Relaxed point defects in GeSb4Te7 (P-3m1)

Each is one defect in a periodic cell, named by the atoms that it adds and removes. Nearby atoms may have rearranged, and its site needn't be the most stable one. Unless it was free, the lattice is the bulk crystal's, which may come from another functional.

One Sb vacancy (Ge7Sb27Te49), relaxed in r2SCAN+D4:
83
Lattice="8.5476 7.4025 0 10.6845 -3.7012 0 -4.2738 0 -24.1944" pbc="T T T"
Ge 4.239 7.355 -24.153
Ge -0.18 0.013 -24.089
Ge 8.6 0.003 -24.14
Ge 4.24 0.059 -24.148
Ge 6.501 3.55 -24.085
Ge 2.141 3.712 -24.136
Ge 10.77 3.862 -24.071
Te 2.144 1.238 -22.557
Te 10.679 1.241 -22.554
Te 4.277 4.948 -22.557
Te 8.549 4.946 -22.59
Te 4.275 -2.424 -22.529
Te -2.167 1.223 -22.531
Te 6.443 1.222 -22.533
Sb -0.093 2.547 -20.452
Sb 2.209 -1.177 -20.42
Sb 4.251 2.361 -20.441
Sb 8.558 2.39 -20.419
Sb 12.932 2.514 -20.446
Sb 6.33 6.209 -20.405
Te 4.283 -0.01 -18.857
Te 8.527 0.003 -18.87
Te 14.97 3.726 -18.855
Te -0.054 0.024 -18.803
Te 6.43 3.646 -18.797
Te 2.138 3.705 -18.847
Te 10.733 3.75 -18.806
Te 8.536 -2.473 -15.808
Te 2.125 1.233 -15.808
Te 6.414 1.218 -15.809
Te 10.698 1.235 -15.804
Te 4.273 4.914 -15.809
Te 8.549 4.929 -15.799
Te 12.829 4.936 -15.806
Sb 10.701 -1.251 -14.104
Sb 2.139 -1.231 -14.102
Sb 6.414 -1.242 -14.104
Sb 4.277 2.475 -14.11
Sb 8.556 2.457 -14.102
Sb 12.811 2.451 -14.109
Sb 6.401 6.156 -14.106
Te -0.001 -0.004 -12.114
Te 4.274 -0.009 -12.098
Te 8.55 -0.002 -12.097
Te 2.139 3.692 -12.108
Te 6.411 3.691 -12.115
Te 10.688 3.697 -12.113
Te 14.965 3.692 -12.098
Sb 8.54 -2.473 -10.121
Sb 2.137 1.225 -10.108
Sb 6.414 1.219 -10.117
Sb 10.688 1.225 -10.112
Sb 4.275 4.931 -10.104
Sb 8.551 4.926 -10.107
Sb 12.828 4.936 -10.118
Te 2.138 -1.246 -8.411
Te 6.414 -1.24 -8.408
Te 10.684 -1.238 -8.414
Te 4.275 2.452 -8.408
Te 8.555 2.464 -8.409
Te 12.83 2.461 -8.414
Te 6.412 6.163 -8.407
Te 0.001 0.004 -5.38
Te 4.271 -0.026 -5.36
Te 8.541 0 -5.383
Te 12.82 0.004 -5.383
Te 6.403 3.701 -5.416
Te 10.706 3.718 -5.363
Te 14.926 3.718 -5.36
Sb 6.445 1.236 -3.687
Sb 14.941 1.2 -3.695
Sb 12.815 4.937 -3.663
Sb 8.52 4.966 -3.698
Sb 8.536 -2.439 -3.628
Sb 2.118 1.217 -3.623
Sb 10.71 1.229 -3.628
Te 6.449 -1.217 -1.712
Te 10.683 -1.23 -1.726
Te 12.81 2.43 -1.712
Te 4.276 2.473 -1.705
Te 8.543 2.471 -1.707
Te 17.1 2.466 -1.707
Te 10.651 6.205 -1.709

One Te vacancy (Ge7Sb28Te48), relaxed in r2SCAN+D4:
83
Lattice="8.5476 7.4025 0 10.6845 -3.7012 0 -4.2738 0 -24.1944" pbc="T T T"
Ge 4.201 0.057 -24.154
Ge 10.615 3.837 -24.056
Ge 6.384 3.664 -24.026
Te 4.277 -2.446 -22.507
Te -2.081 1.242 -22.465
Te 2.147 1.228 -22.518
Te 6.383 1.25 -22.5
Te 4.301 4.948 -22.521
Te 8.515 4.942 -22.488
Te 10.789 1.289 -22.402
Sb 12.645 2.471 -20.597
Sb 2.192 -1.177 -20.502
Sb 8.436 2.539 -20.469
Sb 6.689 -1.606 -20.41
Sb 0.065 2.502 -20.411
Sb 6.156 6.692 -20.376
Sb 4.31 2.446 -20.336
Te 4.294 -0.052 -18.808
Te -0.042 0.036 -18.809
Te 8.572 -0.048 -18.817
Te 2.152 3.728 -18.758
Te 6.394 3.703 -18.765
Te 10.645 3.707 -18.833
Te 8.525 -2.506 -15.797
Te 2.128 1.207 -15.797
Te 6.409 1.193 -15.796
Te 10.678 1.212 -15.789
Te 4.28 4.934 -15.807
Te 8.543 4.905 -15.793
Te 12.848 4.896 -15.813
Sb 2.127 -1.258 -14.104
Sb 6.411 -1.259 -14.111
Sb 10.698 -1.261 -14.105
Sb 4.276 2.43 -14.1
Sb 8.546 2.433 -14.089
Sb 12.835 2.454 -14.115
Sb 6.406 6.154 -14.102
Te 0.01 -0.036 -12.125
Te 4.271 -0.018 -12.123
Te 8.549 -0.031 -12.108
Te 2.133 3.669 -12.119
Te 6.407 3.667 -12.112
Te 10.686 3.675 -12.118
Te 14.963 3.67 -12.111
Sb 8.547 -2.493 -10.118
Sb 2.143 1.215 -10.141
Sb 6.41 1.211 -10.147
Sb 10.678 1.201 -10.141
Sb 4.28 4.913 -10.136
Sb 8.556 4.906 -10.136
Sb 12.822 4.899 -10.13
Te 6.416 -1.266 -8.435
Te 10.693 -1.26 -8.433
Te 4.278 2.44 -8.441
Te 8.55 2.441 -8.441
Te 12.824 2.441 -8.443
Te 6.415 6.134 -8.429
Te 10.69 6.137 -8.438
Te 0.013 -0.008 -5.382
Te 4.263 0.027 -5.374
Te 8.563 0.01 -5.422
Te 12.848 0.014 -5.364
Te 6.418 3.71 -5.356
Te 10.679 3.711 -5.389
Te 14.947 3.698 -5.415
Sb 8.554 -2.46 -3.851
Sb 12.775 4.989 -3.764
Sb 10.696 1.25 -3.735
Sb 14.942 1.226 -3.676
Sb 2.158 1.239 -3.583
Sb 6.396 1.309 -3.649
Sb 8.533 4.977 -3.606
Te 6.41 -1.234 -1.653
Te 10.662 -1.213 -1.69
Te 4.309 2.46 -1.7
Te 8.556 2.464 -1.684
Te 12.819 2.478 -1.687
Te 17.132 2.477 -1.68
Te 10.698 6.195 -1.702
Ge 12.581 0.154 -0.188
Ge 4.433 -0.036 -0.043
Ge 6.549 3.808 -0.005
Ge 8.524 7.325 -0.033

One Te vacancy (Ge7Sb28Te48), relaxed in r2SCAN+rVV10:
83
Lattice="-8.5406 -7.3964 0 2.1351 -11.0945 0 -2.1351 -3.6982 24.0559" pbc="T T T"
Ge -4.263 -14.784 0.002
Ge -6.415 -11.105 0.029
Ge -2.134 -11.088 0.03
Ge -4.269 -7.392 0.012
Ge -0.002 -7.403 0.004
Te -6.398 -13.555 1.683
Te -2.132 -13.548 1.682
Te -4.269 -9.859 1.686
Te 0.004 -9.851 1.687
Te -6.399 -6.156 1.684
Te -2.136 -6.162 1.677
Te -0.001 -2.462 1.684
Sb -6.413 -16.035 3.691
Sb -4.28 -12.332 3.677
Sb -0.011 -12.329 3.684
Sb -6.421 -8.626 3.677
Sb -2.148 -8.633 3.682
Sb -4.281 -4.938 3.679
Sb -0.004 -4.933 3.686
Te -6.429 -18.476 5.382
Te -4.29 -14.782 5.379
Te -6.431 -11.078 5.377
Te -2.162 -11.076 5.385
Te -4.297 -7.375 5.378
Te -0.021 -7.384 5.386
Te -2.158 -3.681 5.375
Te -6.366 -13.583 8.321
Te -2.078 -13.576 8.291
Te 0.011 -9.861 8.342
Te -8.505 -9.848 8.327
Te -4.253 -9.834 8.317
Te -2.095 -6.163 8.322
Te -6.382 -6.186 8.354
Sb -4.241 -12.331 9.92
Sb -8.544 -12.328 10.04
Sb 0.032 -12.303 10.021
Sb -4.268 -4.945 10.033
Sb -6.458 -16.045 10.059
Sb -6.433 -8.659 10.105
Sb -2.218 -8.546 10.118
Te -6.392 -18.497 11.99
Te -4.244 -14.768 11.998
Te -0.009 -7.384 11.969
Te -4.339 -7.35 12.04
Te -2.127 -3.694 12.021
Te -6.358 -11.166 12.077
Te -2.079 -11.039 12.101
Sb -0.062 -9.921 13.945
Sb -6.382 -13.671 13.982
Sb -2.16 -13.593 13.977
Sb -8.528 -9.879 14.017
Sb -2.14 -6.161 13.992
Sb -4.447 -17.083 14.062
Sb -4.311 -9.824 14.069
Te -2.203 -16.022 15.671
Te -8.532 -12.343 15.673
Te -4.317 -12.339 15.669
Te -0.024 -12.307 15.671
Te -6.459 -8.553 15.705
Te -2.127 -8.629 15.703
Te -6.364 -18.463 18.66
Te -8.463 -14.818 18.659
Te -4.248 -14.82 18.666
Te -6.36 -11.107 18.677
Te -2.089 -11.104 18.681
Te -4.218 -7.402 18.689
Te -2.085 -3.708 18.673
Sb -4.26 -17.254 20.388
Sb -8.511 -17.25 20.386
Sb -6.388 -13.562 20.378
Sb -2.116 -13.547 20.378
Sb -8.525 -9.861 20.37
Sb -4.253 -9.862 20.388
Sb -2.117 -6.16 20.39
Te -8.519 -19.727 22.394
Te -6.386 -16.025 22.395
Te -2.112 -16.03 22.395
Te -8.523 -12.326 22.39
Te -4.244 -12.327 22.391
Te -6.388 -8.639 22.398
Te -2.119 -8.623 22.394
Ge -10.667 -11.106 24.051
Ge -4.269 -7.405 24.051

One Te vacancy (Ge7Sb28Te48, charge +1, atomic moments summing to 0.5 μB), relaxed in r2SCAN+rVV10:
83
Lattice="-8.5406 -7.3964 0 2.1351 -11.0945 0 -2.1351 -3.6982 24.0559" pbc="T T T"
Ge -4.275 -14.798 -0.002
Ge -6.404 -11.096 -0.002
Ge -2.149 -11.088 0.006
Ge -8.53 -7.389 0
Ge -4.265 -7.398 0.001
Te -6.415 -13.56 1.668
Te -2.142 -13.556 1.674
Te -4.28 -9.855 1.67
Te -0.004 -9.854 1.674
Te -6.416 -6.168 1.675
Te -2.143 -6.154 1.665
Te -0.007 -2.457 1.671
Sb -4.281 -12.33 3.647
Sb -6.417 -16.03 3.678
Sb -0.018 -12.332 3.661
Sb -6.421 -8.632 3.689
Sb -2.14 -8.631 3.667
Sb -4.282 -4.933 3.668
Sb -0.01 -4.93 3.66
Te -6.445 -18.476 5.375
Te -4.285 -14.754 5.37
Te -6.443 -11.105 5.38
Te -2.188 -11.079 5.362
Te -4.295 -7.388 5.375
Te -0.029 -7.372 5.368
Te -2.18 -3.688 5.359
Te -8.532 -9.91 8.248
Te -6.349 -6.131 8.241
Te -0.029 -9.838 8.252
Te -6.346 -13.672 8.44
Te -2.04 -13.471 8.449
Te -4.334 -9.861 8.403
Te -2.107 -6.164 8.361
Sb -6.502 -8.572 9.888
Sb -6.421 -16.161 9.964
Sb 0.119 -12.247 9.98
Sb -8.541 -12.37 10.096
Sb -2.17 -8.589 10.09
Sb -4.238 -4.914 10.103
Sb -4.263 -12.319 10.247
Te -8.511 -14.828 11.986
Te -4.283 -14.832 12.049
Te -4.315 -7.402 11.993
Te -2.12 -3.66 12.004
Te -6.432 -11.055 12.063
Te -2.086 -11.088 12.057
Sb -2.137 -6.171 13.808
Sb -2.159 -13.578 13.943
Sb -6.4 -13.514 13.956
Sb -4.23 -9.903 13.961
Sb -4.384 -17.339 14.073
Sb -8.522 -9.722 14.088
Sb 0.105 -9.921 14.164
Te -8.594 -12.219 15.608
Te -2.07 -8.629 15.648
Te -4.355 -5.015 15.6
Te -4.289 -12.326 15.688
Te -6.406 -15.976 15.804
Te -0.053 -12.361 15.811
Te -6.372 -8.652 15.797
Te -6.364 -18.506 18.681
Te -8.502 -14.782 18.672
Te -4.223 -14.807 18.687
Te -6.371 -11.12 18.683
Te -2.104 -11.1 18.676
Te -4.21 -7.407 18.695
Te -2.113 -3.738 18.675
Sb -8.522 -17.255 20.368
Sb -4.25 -17.255 20.393
Sb -6.389 -13.563 20.389
Sb -2.118 -13.558 20.38
Sb -8.527 -9.86 20.376
Sb -4.262 -9.859 20.385
Sb -2.122 -6.156 20.41
Te -8.524 -19.72 22.379
Te -6.397 -16.034 22.385
Te -2.125 -16.027 22.381
Te -8.525 -12.331 22.386
Te -4.258 -12.335 22.385
Te -6.398 -8.636 22.378
Te -2.126 -8.636 22.381
Ge -4.256 -7.403 24.047
Ge -2.137 -11.093 24.052

One Ge vacancy (Ge6Sb28Te49), relaxed in r2SCAN+D4:
83
Lattice="8.5476 7.4025 0 10.6845 -3.7012 0 -4.2738 0 -24.1944" pbc="T T T"
Ge 8.51 -0.027 -24.165
Ge 10.753 3.69 -24.163
Ge 6.408 3.767 -24.168
Te 4.283 -2.465 -22.537
Te -2.135 1.233 -22.533
Te 2.137 1.236 -22.534
Te 6.426 1.222 -22.521
Te 10.69 1.254 -22.527
Te 4.274 4.941 -22.534
Te 8.533 4.93 -22.524
Sb 2.263 -1.257 -20.629
Sb -0.071 2.377 -20.635
Sb 8.548 2.471 -20.551
Sb 4.236 2.592 -20.639
Sb 6.396 -1.2 -20.47
Sb 12.816 2.444 -20.475
Sb 6.446 6.176 -20.483
Te 0.001 0.013 -18.855
Te 4.269 -0.006 -18.853
Te 2.155 3.703 -18.855
Te 6.417 3.712 -18.852
Te 8.544 -0.005 -18.846
Te 10.698 3.697 -18.847
Te 14.963 3.698 -18.805
Te 8.541 -2.466 -15.797
Te 2.137 1.235 -15.794
Te 6.406 1.234 -15.795
Te 10.686 1.234 -15.795
Te 4.275 4.938 -15.794
Te 8.547 4.939 -15.798
Te 12.821 4.932 -15.795
Sb 2.139 -1.235 -14.097
Sb 6.414 -1.238 -14.096
Sb 10.683 -1.231 -14.096
Sb 4.276 2.472 -14.095
Sb 8.552 2.469 -14.096
Sb 12.826 2.473 -14.087
Sb 6.407 6.169 -14.093
Te 0.001 0 -12.099
Te 4.274 0.001 -12.095
Te 8.546 0.001 -12.099
Te 2.136 3.7 -12.097
Te 6.412 3.699 -12.097
Te 10.684 3.699 -12.1
Te 14.957 3.7 -12.098
Sb 8.555 -2.466 -10.1
Sb 2.136 1.232 -10.109
Sb 6.408 1.234 -10.099
Sb 10.685 1.233 -10.1
Sb 4.277 4.935 -10.1
Sb 8.548 4.942 -10.1
Sb 12.82 4.939 -10.099
Te 2.139 -1.232 -8.401
Te 6.412 -1.238 -8.397
Te 10.684 -1.237 -8.401
Te 4.273 2.467 -8.4
Te 8.552 2.468 -8.4
Te 12.822 2.467 -8.401
Te 6.417 6.166 -8.399
Te -0.006 0.004 -5.389
Te 4.263 0.006 -5.348
Te 8.542 -0.009 -5.341
Te 12.804 0.002 -5.339
Te 6.417 3.711 -5.345
Te 10.689 3.71 -5.34
Te 14.959 3.693 -5.34
Sb 8.51 -2.466 -3.708
Sb 2.146 1.261 -3.728
Sb 8.568 4.914 -3.72
Sb 10.725 1.118 -3.553
Sb 6.415 1.239 -3.638
Sb 15.039 1.33 -3.563
Sb 12.699 4.961 -3.564
Te 6.428 -1.225 -1.671
Te 10.686 -1.235 -1.657
Te 4.269 2.453 -1.668
Te 8.533 2.481 -1.671
Te 12.819 2.469 -1.66
Te 17.096 2.47 -1.661
Te 10.678 6.171 -1.656
Ge 8.566 -0.055 -0.034
Ge 4.211 0.026 -0.025
Ge 6.448 3.734 -0.03

Si in place of one Ge atom (Ge15Sb64SiTe112), relaxed in r2SCAN+rVV10:
192
Lattice="17.0814 0 0 8.5407 14.7929 0 0 0 24.0549" pbc="T T T"
Ge 4.252 0 -0.002
Si 17.08 0.002 0
Ge 14.946 3.686 0
Ge 12.804 7.396 -0.002
Ge 17.073 7.393 0.001
Ge 10.665 11.108 -0.001
Ge 14.936 11.095 0.001
Ge 19.21 11.096 0.001
Te 2.083 1.204 1.645
Te 14.976 1.208 1.646
Te 8.531 12.371 1.644
Te 6.39 1.226 1.667
Te 10.67 1.227 1.667
Te 4.256 4.923 1.666
Te 8.53 4.928 1.664
Te 12.803 4.923 1.669
Te 17.071 4.921 1.673
Te 6.396 8.63 1.665
Te 10.665 8.63 1.667
Te 14.934 8.623 1.673
Te 19.205 8.624 1.672
Te 12.799 12.325 1.674
Te 17.069 12.324 1.673
Te 21.342 12.326 1.672
Sb 4.248 2.46 3.662
Sb 8.531 2.466 3.666
Sb 12.815 2.462 3.661
Sb 17.072 2.468 3.683
Sb 6.392 6.168 3.662
Sb 10.669 6.169 3.668
Sb 14.937 6.168 3.68
Sb 19.207 6.167 3.678
Sb 8.532 9.879 3.66
Sb 12.802 9.867 3.681
Sb 17.072 9.867 3.681
Sb 21.343 9.867 3.677
Sb 10.663 13.564 3.682
Sb 14.936 13.564 3.68
Sb 19.206 13.565 3.679
Sb 23.478 13.563 3.679
Te 6.378 3.685 5.36
Te 10.668 3.684 5.36
Te 14.927 3.692 5.379
Te 19.201 3.693 5.378
Te 8.522 7.401 5.359
Te 12.792 7.39 5.38
Te 17.066 7.391 5.381
Te 21.337 7.39 5.377
Te 10.658 11.087 5.38
Te 14.929 11.09 5.383
Te 19.201 11.09 5.381
Te 23.471 11.088 5.377
Te 12.795 14.787 5.38
Te 17.064 14.79 5.38
Te 21.333 14.79 5.378
Te 25.603 14.787 5.384
Te 2.136 1.24 8.337
Te 6.407 1.241 8.334
Te 10.679 1.241 8.334
Te 14.948 1.239 8.336
Te 4.273 4.938 8.335
Te 8.542 4.939 8.334
Te 12.813 4.937 8.334
Te 17.083 4.937 8.335
Te 6.409 8.638 8.335
Te 10.677 8.637 8.334
Te 14.948 8.635 8.336
Te 19.221 8.636 8.335
Te 8.542 12.333 8.336
Te 12.812 12.335 8.335
Te 17.084 12.335 8.335
Te 21.355 12.334 8.335
Sb 4.27 2.468 10.04
Sb 8.541 2.468 10.038
Sb 12.811 2.468 10.04
Sb 17.081 2.467 10.041
Sb 6.406 6.167 10.038
Sb 10.676 6.166 10.038
Sb 14.946 6.165 10.041
Sb 19.217 6.166 10.039
Sb 8.541 9.862 10.041
Sb 12.811 9.864 10.04
Sb 17.082 9.863 10.04
Sb 21.352 9.863 10.04
Sb 10.676 13.561 10.041
Sb 14.946 13.563 10.039
Sb 19.217 13.563 10.04
Sb 23.487 13.561 10.041
Te 0 0 12.027
Te 4.272 0 12.026
Te 8.541 0 12.027
Te 12.81 0.001 12.026
Te 2.135 3.7 12.026
Te 6.404 3.699 12.025
Te 10.674 3.699 12.026
Te 14.946 3.7 12.026
Te 4.271 7.396 12.026
Te 8.541 7.395 12.026
Te 12.809 7.398 12.026
Te 17.081 7.397 12.027
Te 6.406 11.093 12.026
Te 10.677 11.093 12.026
Te 14.948 11.094 12.026
Te 19.216 11.094 12.027
Sb 2.136 1.232 14.012
Sb 6.406 1.23 14.013
Sb 10.677 1.23 14.013
Sb 14.946 1.232 14.012
Sb 4.271 4.929 14.013
Sb 8.54 4.929 14.012
Sb 12.812 4.93 14.012
Sb 17.082 4.93 14.012
Sb 6.406 8.628 14.013
Sb 10.676 8.628 14.013
Sb 14.946 8.626 14.015
Sb 19.218 8.627 14.014
Sb 8.541 12.325 14.012
Sb 12.812 12.325 14.012
Sb 17.082 12.325 14.015
Sb 21.352 12.326 14.012
Te 4.267 2.458 15.717
Te 8.538 2.458 15.717
Te 12.809 2.458 15.717
Te 17.079 2.459 15.716
Te 6.402 6.157 15.717
Te 10.674 6.157 15.716
Te 14.945 6.155 15.718
Te 19.214 6.156 15.718
Te 8.538 9.856 15.718
Te 12.809 9.856 15.718
Te 17.079 9.853 15.719
Te 21.35 9.856 15.717
Te 10.674 13.553 15.716
Te 14.943 13.553 15.718
Te 19.215 13.553 15.718
Te 23.484 13.554 15.715
Te 0.009 0.006 18.669
Te 4.277 0.008 18.674
Te 8.549 0.009 18.676
Te 12.816 0.008 18.673
Te 6.41 3.707 18.673
Te 10.68 3.707 18.672
Te 14.951 3.711 18.671
Te 19.221 3.709 18.675
Te 8.545 7.404 18.673
Te 12.815 7.404 18.674
Te 17.086 7.392 18.693
Te 21.354 7.405 18.676
Te 6.412 11.102 18.676
Te 10.681 11.102 18.674
Te 14.942 11.11 18.692
Te 19.231 11.11 18.697
Sb 2.131 1.233 20.372
Sb 6.401 1.234 20.374
Sb 10.675 1.237 20.374
Sb 14.945 1.234 20.364
Sb 4.266 4.931 20.374
Sb 8.536 4.932 20.372
Sb 12.805 4.931 20.372
Sb 17.076 4.914 20.39
Sb 6.401 8.63 20.374
Sb 10.668 8.629 20.373
Sb 14.936 8.624 20.383
Sb 19.214 8.627 20.387
Sb 8.539 12.328 20.373
Sb 12.794 12.333 20.389
Sb 17.077 12.332 20.386
Sb 21.365 12.337 20.391
Te 17.08 2.421 22.406
Te 4.268 2.467 22.378
Te 8.541 2.469 22.377
Te 12.815 2.47 22.377
Te 6.405 6.168 22.377
Te 10.676 6.167 22.377
Te 14.944 6.16 22.381
Te 19.213 6.159 22.382
Te 8.541 9.87 22.379
Te 12.804 9.869 22.381
Te 17.079 9.863 22.384
Te 21.355 9.872 22.383
Te 10.634 13.587 22.406
Te 14.937 13.566 22.382
Te 19.222 13.568 22.383
Te 23.529 13.59 22.404
Ge 6.398 3.698 24.049
Ge 10.672 3.697 24.049
Ge 8.535 7.399 24.049
Ge 8.534 0 24.052
Ge 12.818 0.004 24.052
Ge 19.203 3.684 24.051
Ge 21.344 7.397 24.052
Ge 23.485 11.112 24.051

Si in place of one Ge atom (Ge6Sb28SiTe49), relaxed in HSE06:
84
Lattice="-8.5407 -7.3964 0 2.1352 -11.0947 0 -2.1352 -3.6982 24.0549" pbc="T T T"
Ge 0.002 -7.411 0
Te 0.031 -9.883 1.63
Te -6.47 -6.185 1.63
Te -0.019 -2.41 1.63
Te -6.423 -13.555 1.658
Te -2.153 -13.558 1.658
Te -4.285 -9.862 1.658
Te -2.148 -6.163 1.654
Sb -6.425 -16.022 3.632
Sb -4.291 -12.328 3.636
Sb -0.025 -12.332 3.629
Sb -6.428 -8.633 3.636
Sb -2.15 -8.628 3.609
Sb -4.297 -4.943 3.608
Sb -0.019 -4.925 3.612
Te -6.452 -18.48 5.307
Te -4.309 -14.788 5.295
Te -6.46 -11.086 5.298
Te -2.179 -11.076 5.292
Te -4.299 -7.389 5.283
Te -0.047 -7.367 5.279
Te -2.197 -3.703 5.276
Te -4.248 -17.265 8.408
Te -6.381 -13.567 8.405
Te -2.112 -13.566 8.406
Te -8.52 -9.869 8.407
Te -4.248 -9.868 8.405
Te 0.022 -9.866 8.407
Te -2.111 -6.17 8.406
Sb -6.406 -16.014 10.08
Sb -8.541 -12.319 10.083
Sb -4.268 -12.318 10.084
Sb -0.001 -12.322 10.085
Sb -6.406 -8.622 10.084
Sb -2.135 -8.621 10.083
Sb -4.269 -4.92 10.084
Te -6.409 -18.491 12.029
Te -4.271 -14.792 12.027
Te -6.405 -11.096 12.028
Te -2.136 -11.095 12.028
Te -4.272 -7.399 12.029
Te 0 -7.397 12.028
Te -2.133 -3.699 12.027
Sb -4.271 -17.269 13.971
Sb -6.406 -13.568 13.973
Sb -2.136 -13.568 13.972
Sb -8.541 -9.867 13.97
Sb -4.273 -9.871 13.972
Sb -0.001 -9.87 13.973
Sb -2.134 -6.174 13.974
Te -6.43 -16.02 15.646
Te -8.565 -12.324 15.646
Te -4.294 -12.323 15.649
Te -0.022 -12.323 15.647
Te -6.43 -8.625 15.647
Te -2.161 -8.623 15.648
Te -4.294 -4.926 15.645
Te -2.096 -11.105 18.75
Te -2.099 -3.713 18.744
Te -6.355 -18.489 18.769
Te -8.51 -14.826 18.767
Te -4.251 -14.799 18.765
Te -6.374 -11.116 18.755
Te -4.241 -7.404 18.753
Sb -8.534 -17.263 20.438
Sb -4.255 -17.244 20.441
Sb -6.406 -13.559 20.435
Sb -2.122 -13.556 20.409
Sb -8.531 -9.856 20.413
Sb -4.262 -9.858 20.415
Sb -2.13 -6.166 20.422
Te -8.53 -19.782 22.419
Te -6.401 -16.029 22.395
Te -2.084 -16.009 22.418
Te -8.58 -12.305 22.419
Te -4.265 -12.335 22.388
Te -6.401 -8.633 22.389
Te -2.131 -8.636 22.386
Ge -8.554 -14.776 24.048
Ge -4.262 -14.788 24.049
Ge -4.277 -7.378 24.048
Ge -6.424 -18.503 24.052
Si 0 -14.791 24.052
Ge -6.423 -11.096 24.052
